Relaxed crystal structures

CaGa5Si3 (P4/nmm), relaxed in r2SCAN:
{"group": "P4/nmm", "origin": 2, "cell": {"a": 6.148, "c": 10.032}, "sites": [["Ca", "2c", 0.25, 0.25, 0.0087], ["Ga", "2c", 0.25, 0.25, 0.608], ["Ga", "8j", 0.0035, 0.0035, 0.7441], ["Si", "2c", 0.25, 0.25, 0.372], ["Si", "4f", 0.75, 0.25, 0.116]]}

CaGa5Si3 (Cmcm), relaxed in r2SCAN:
{"group": "Cmcm", "cell": {"a": 4.132, "b": 38.086, "c": 4.458}, "sites": [["Ca", "4c", 0, 0.1801, 0.25], ["Ga", "4c", 0, 0.2873, 0.25], ["Ga", "4c", 0, 0.3516, 0.25], ["Ga", "4c", 0, 0.6095, 0.25], ["Ga", "4c", 0, 0.7479, 0.25], ["Ga", "4c", 0, 0.8872, 0.25], ["Si", "4c", 0, 0.0725, 0.25], ["Si", "4c", 0, 0.4857, 0.25], ["Si", "4c", 0, 0.9535, 0.25]]}

CaGa5Si3 (C2/m), relaxed in r2SCAN:
{"group": "C2/m", "cell": {"a": 23.566, "b": 4.074, "c": 7.771, "beta": 91.23}, "sites": [["Ca", "4i", 0.6301, 0.5, 0.3711], ["Ga", "4i", 0.0364, 0, 0.1087], ["Si", "4i", 0.0227, 0, 0.6407], ["Si", "4i", 0.5835, 0, 0.0308], ["Si", "4i", 0.5779, 0, 0.7118], ["Ga", "4i", 0.6816, 0, 0.0982], ["Ga", "4i", 0.6813, 0, 0.6413], ["Ga", "4i", 0.756, 0, 0.8753], ["Ga", "4i", 0.7479, 0, 0.3736]]}

CaGa5Si3 (P21/m), relaxed in r2SCAN:
{"group": "P2_1/m", "cell": {"a": 6.333, "b": 6.215, "c": 18.698, "beta": 89.64}, "sites": [["Si", "4f", 0.83, 0.0639, -0.0006], ["Si", "4f", 0.3241, 0.0632, 0.1053], ["Si", "4f", 0.6678, 0.5621, 0.1031], ["Ga", "4f", 0.1923, 0.5453, 0.2206], ["Ga", "4f", 0.7641, 0.0035, 0.2254], ["Ga", "2e", 0.0165, 0.25, 0.2955], ["Ga", "2e", 0.5021, 0.75, 0.2909], ["Ga", "2e", -0.0302, 0.25, 0.4265], ["Ga", "2e", 0.4735, 0.75, 0.4228], ["Ca", "2e", 0.4908, 0.25, 0.3569], ["Ca", "2e", -0.0113, 0.75, 0.3642], ["Ga", "4f", 0.255, 0.0209, 0.4994]]}

CaGa5Si3 (P21/m), relaxed in r2SCAN:
{"group": "P2_1/m", "cell": {"a": 6.342, "b": 6.214, "c": 37.297, "beta": 90.36}, "sites": [["Ca", "2e", 0.2358, 0.25, 0.239], ["Ca", "2e", 0.2621, 0.25, 0.7578], ["Ca", "2e", 0.7412, 0.25, 0.8966], ["Ca", "2e", 0.7577, 0.25, 0.098], ["Ga", "2e", 0.2263, 0.25, 0.867], ["Ga", "2e", 0.2485, 0.25, 0.9332], ["Ga", "2e", 0.2509, 0.25, 0.0676], ["Ga", "2e", 0.2771, 0.25, 0.1338], ["Ga", "2e", 0.7191, 0.25, 0.2098], ["Ga", "2e", 0.7341, 0.25, 0.7266], ["Ga", "2e", 0.7493, 0.25, 0.2759], ["Ga", "2e", 0.7837, 0.25, 0.7922], ["Ga", "4f", 0.0078, 0.5227, 0.8293], ["Ga", "4f", 0.0085, 0.5074, 0.3083], ["Ga", "4f", 0.0335, 0.5307, 0.032], ["Ga", "4f", 0.4371, 0.046, 0.3112], ["Ga", "4f", 0.4699, 0.5286, 0.0321], ["Ga", "4f", 0.4989, 0.02, 0.8287], ["Si", "4f", 0.0771, 0.5633, 0.4216], ["Si", "4f", 0.0806, 0.5629, 0.5262], ["Si", "4f", 0.0853, 0.5622, 0.6304], ["Si", "4f", 0.4177, 0.0633, 0.4214], ["Si", "4f", 0.4219, 0.0629, 0.5262], ["Si", "4f", 0.4288, 0.0631, 0.6312]]}

CaGa2Si2 (P-3m1), no spin, relaxed in r2SCAN:
{"group": "P-3m1", "cell": {"a": 4.118, "c": 7.122}, "sites": [["Ca", "1a", 0, 0, 0], ["Ga", "2d", "1/3", "2/3", 0.6422], ["Si", "2d", "1/3", "2/3", 0.2683]]}

CaGa5Si3 (Pm), relaxed in r2SCAN:
{"group": "Pm", "cell": {"a": 6.183, "b": 6.198, "c": 9.458, "beta": 90.14}, "sites": [["Si", "2c", 0.825, 0.188, 0], ["Si", "2c", 0.1832, 0.3121, -0.0014], ["Ga", "2c", 0.3397, 0.1991, 0.2186], ["Ga", "2c", 0.7855, 0.2885, 0.2435], ["Ga", "2c", 0.3295, 0.2011, 0.7758], ["Ga", "2c", 0.7755, 0.2891, 0.7574], ["Si", "1a", -0.0001, 0, 0.3671], ["Ga", "1a", -0.0075, 0, 0.6264], ["Ga", "1b", 0.4702, 0.5, 0.3754], ["Si", "1b", 0.471, 0.5, 0.6286], ["Ca", "1a", 0.5042, 0, 0.4981], ["Ca", "1b", -0.0009, 0.5, 0.5037]]}

CaGa5Si3 (P21/m), relaxed in r2SCAN:
{"group": "P2_1/m", "cell": {"a": 4.745, "b": 4.045, "c": 18.875, "beta": 90.41}, "sites": [["Si", "2e", 0.3745, 0.25, -0.0003], ["Si", "2e", 0.1379, 0.25, 0.1079], ["Si", "2e", 0.8789, 0.75, 0.1062], ["Ga", "2e", 0.3813, 0.25, 0.2207], ["Ga", "2e", 0.7169, 0.75, 0.2278], ["Ga", "2e", 0.2043, 0.75, 0.2928], ["Ga", "2e", 0.2574, 0.75, 0.4236], ["Ca", "2e", 0.749, 0.25, 0.3609], ["Ga", "2e", 0.2452, 0.25, 0.5063]]}

CaGa5Si3 (C2/m), relaxed in r2SCAN:
{"group": "C2/m", "cell": {"a": 12.167, "b": 3.993, "c": 15.5, "beta": 105.05}, "sites": [["Ca", "4i", 0.0112, 0, 0.357], ["Ga", "4i", 0.2519, 0, 0.584], ["Ga", "4i", 0.2784, 0, 0.3071], ["Ga", "4i", 0.3683, 0, 0.7556], ["Ga", "4i", 0.3885, 0, 0.4793], ["Ga", "4i", 0.4174, 0, 0.2069], ["Si", "4i", 0.098, 0, 0.0168], ["Si", "4i", 0.1392, 0, 0.8779], ["Si", "4i", 0.3352, 0, 0.9034]]}

CaGa5Si3 (C2/m), no spin, relaxed in r2SCAN:
{"group": "C2/m", "cell": {"a": 12.156, "b": 3.997, "c": 59.912, "beta": 94.03}, "sites": [["Si", "4i", 0.7736, 0, 0.01], ["Si", "4i", 0.9627, 0, 0.0175], ["Si", "4i", 0.5099, 0, 0.0376], ["Si", "4i", 0.699, 0, 0.045], ["Si", "4i", 0.2462, 0, 0.0649], ["Si", "4i", 0.4353, 0, 0.0726], ["Si", "4i", 0.9824, 0, 0.0927], ["Si", "4i", 0.1716, 0, 0.0999], ["Si", "4i", 0.7191, 0, 0.1198], ["Si", "4i", 0.9075, 0, 0.1278], ["Si", "4i", 0.4549, 0, 0.1477], ["Si", "4i", 0.6443, 0, 0.1546], ["Ga", "4i", 0.1807, 0, 0.1756], ["Ga", "4i", 0.3858, 0, 0.1848], ["Ga", "4i", 0.0166, 0, 0.2003], ["Ca", "4i", 0.7386, 0, 0.2129], ["Ga", "4i", 0.4623, 0, 0.2277], ["Ga", "4i", 0.0861, 0, 0.2434], ["Ga", "4i", 0.299, 0, 0.2538], ["Ga", "4i", 0.9233, 0, 0.2695], ["Ca", "4i", 0.6458, 0, 0.2838], ["Ga", "4i", 0.3709, 0, 0.297], ["Ga", "4i", 0.9978, 0, 0.3133], ["Ga", "4i", 0.2083, 0, 0.3209], ["Ga", "4i", 0.7149, 0, 0.344], ["Ga", "4i", 0.9248, 0, 0.3517], ["Ga", "4i", 0.5517, 0, 0.3677], ["Ca", "4i", 0.2778, 0, 0.381], ["Ga", "4i", 1.0007, 0, 0.3954], ["Ga", "4i", 0.6245, 0, 0.4108], ["Ga", "4i", 0.8372, 0, 0.4216], ["Ga", "4i", 0.461, 0, 0.4369], ["Ca", "4i", 0.1841, 0, 0.4514], ["Ga", "4i", 0.9099, 0, 0.4647], ["Ga", "4i", 0.5363, 0, 0.4807], ["Ga", "4i", 0.7466, 0, 0.4885]]}
